Relaxed surfaces of Pa2Si2O9 (Pmmn)

Miller indices refer to the conventional cell with roughly a = 7.0 Å, b = 8.3 Å, c = 6.8 Å. A slab's termination, or an adsorbate's site, needn't be the most stable one. Unless it was free, the lattice is the bulk crystal's, which may come from another functional.

A (100) slab (36 O, 8 Pa and 8 Si atoms), relaxed in r2SCAN:
52
Lattice="6.6766 0 0 0 8.3517 0 0 0 28.4587" pbc="T T F"
O 0.775 0.154 7.841
O 0.775 4.021 7.841
O 3.473 4.345 8.701
O 3.473 8.182 8.701
Si 2.005 0.502 8.867
O 2.274 2.088 8.906
Si 2.005 3.674 8.867
O 5.755 6.264 8.875
Pa 5.643 4.19 9.031
Pa 5.643 8.338 9.031
O 5.526 2.088 9.093
O 1.177 0.071 10.243
O 1.177 4.105 10.243
O 5.4 4.363 11.238
O 5.4 8.164 11.238
O 0.639 2.088 12.447
Pa 0.921 0.021 12.469
O 3.052 0.28 12.532
O 3.052 3.896 12.532
Pa 0.921 4.155 12.469
Si 4.44 4.691 12.526
O 0.956 6.264 12.489
Si 4.44 7.836 12.526
O 4.102 6.264 12.574
O 5.492 4.299 13.712
O 5.492 8.228 13.712
O 1.185 0.123 14.746
O 1.185 4.052 14.746
Si 2.237 0.515 15.932
O 2.575 2.088 15.885
Si 2.237 3.66 15.932
O 3.624 4.456 15.927
O 3.624 8.072 15.927
O 5.72 2.088 15.97
Pa 5.756 4.197 15.99
O 6.038 6.264 16.012
Pa 5.756 8.33 15.99
O 1.276 0.188 17.22
O 1.276 3.988 17.22
O 5.499 4.247 18.216
O 5.499 8.281 18.216
Pa 1.034 0.014 19.428
Pa 1.034 4.162 19.428
O 1.15 6.264 19.366
O 0.922 2.088 19.583
Si 4.672 4.678 19.591
O 4.403 6.264 19.553
Si 4.672 7.85 19.591
O 3.203 0.169 19.757
O 3.203 4.007 19.757
O 5.901 4.33 20.617
O 5.901 8.197 20.617

A (001) slab (36 O, 8 Pa and 8 Si atoms), relaxed in r2SCAN:
52
Lattice="6.9941 0 0 0 8.3517 0 0 0 27.5087" pbc="T T F"
O 1.749 6.264 7.642
O 1.749 2.088 7.807
Pa 1.749 4.195 8.196
Pa 1.749 8.333 8.196
O 3.88 0.01 8.312
O 6.611 0.01 8.312
O 3.88 4.166 8.312
O 6.611 4.166 8.312
Si 5.246 4.651 9.084
O 5.246 6.264 9.113
Si 5.246 7.876 9.084
O 1.749 4.531 10.267
O 1.749 7.996 10.267
O 5.246 0.075 10.619
O 5.246 4.101 10.619
O 1.749 2.088 11.113
Si 1.749 0.536 11.6
Si 1.749 3.639 11.6
O 0.512 0.212 12.6
O 2.985 0.212 12.6
O 0.512 3.964 12.6
O 2.985 3.964 12.6
Pa 5.246 0.014 12.748
Pa 5.246 4.162 12.748
O 5.246 6.264 12.73
O 5.246 2.088 12.977
O 1.749 6.264 14.532
O 1.749 2.088 14.779
Pa 1.749 4.19 14.76
Pa 1.749 8.338 14.76
O 4.01 4.388 14.909
O 6.482 4.388 14.909
O 4.01 8.14 14.909
O 6.482 8.14 14.909
Si 5.246 4.712 15.909
Si 5.246 7.815 15.909
O 5.246 6.264 16.396
O 1.749 4.251 16.889
O 1.749 8.277 16.889
O 5.246 0.355 17.241
O 5.246 3.821 17.241
Si 1.749 0.476 18.425
O 1.749 2.088 18.396
Si 1.749 3.7 18.425
O 0.383 4.186 19.197
O 3.114 4.186 19.197
O 0.383 8.342 19.197
O 3.114 8.342 19.197
Pa 5.246 0.019 19.313
Pa 5.246 4.157 19.313
O 5.246 6.264 19.702
O 5.246 2.088 19.867

A (101) slab (54 O, 12 Pa and 12 Si atoms), relaxed in r2SCAN:
78
Lattice="8.3517 0 0 0 9.6693 0 0 0 29.2142" pbc="T T F"
O 4.189 5.491 8.044
O 8.338 5.491 8.044
O 4.178 1.548 8.629
O 8.35 1.548 8.629
O 6.264 6.906 8.904
O 6.264 3.65 8.977
Si 4.691 6.646 9.044
Si 7.837 6.646 9.044
Pa 0.002 3.579 9.058
O 2.088 3.641 9.096
Pa 4.174 3.579 9.058
O 0.235 8.052 9.065
O 3.941 8.052 9.065
O 6.264 0.059 10.349
Pa 0.027 0.172 10.271
Pa 4.149 0.172 10.271
O 2.088 0.444 10.411
O 4.446 5.831 10.528
O 8.082 5.831 10.528
O 4.298 2.614 11.053
O 8.23 2.614 11.053
O 2.088 6.008 11.592
Si 0.552 6.472 11.802
Si 3.624 6.472 11.802
O 0.347 8.08 11.795
O 3.829 8.08 11.795
Si 4.691 2.327 12.611
Si 7.837 2.327 12.611
O 4.339 0.74 12.693
O 8.188 0.74 12.693
O 6.264 2.579 12.839
O 0.049 6.154 13.311
O 4.127 6.154 13.311
O 0.283 3.247 13.651
O 3.893 3.247 13.651
O 6.264 8.387 13.891
Pa 4.195 8.624 14.079
Pa 8.333 8.624 14.079
O 2.088 8.635 14.176
O 6.264 4.747 15.038
Pa 0.019 4.757 15.135
Pa 4.157 4.757 15.135
O 2.088 4.995 15.323
O 4.459 0.465 15.563
O 8.069 0.465 15.563
O 4.225 7.228 15.903
O 8.303 7.228 15.903
O 2.088 1.133 16.376
O 0.163 2.972 16.522
O 4.013 2.972 16.522
Si 0.515 1.385 16.603
Si 3.661 1.385 16.603
O 4.523 5.301 17.419
O 8.005 5.301 17.419
Si 4.728 6.91 17.412
Si 7.8 6.91 17.412
O 6.264 7.373 17.622
O 0.122 1.099 18.161
O 4.054 1.099 18.161
O 0.27 7.55 18.686
O 3.906 7.55 18.686
O 6.264 3.268 18.803
Pa 4.203 3.54 18.943
Pa 8.324 3.54 18.943
O 2.088 3.654 18.865
O 6.264 0.072 20.118
O 4.41 5.329 20.149
O 8.117 5.329 20.149
O 2.088 0.062 20.237
Pa 4.178 0.134 20.156
Pa 8.35 0.134 20.156
Si 0.515 6.736 20.17
Si 3.661 6.736 20.17
O 2.088 6.476 20.31
O 0.002 2.164 20.585
O 4.174 2.164 20.585
O 0.013 7.89 21.171
O 4.163 7.89 21.171
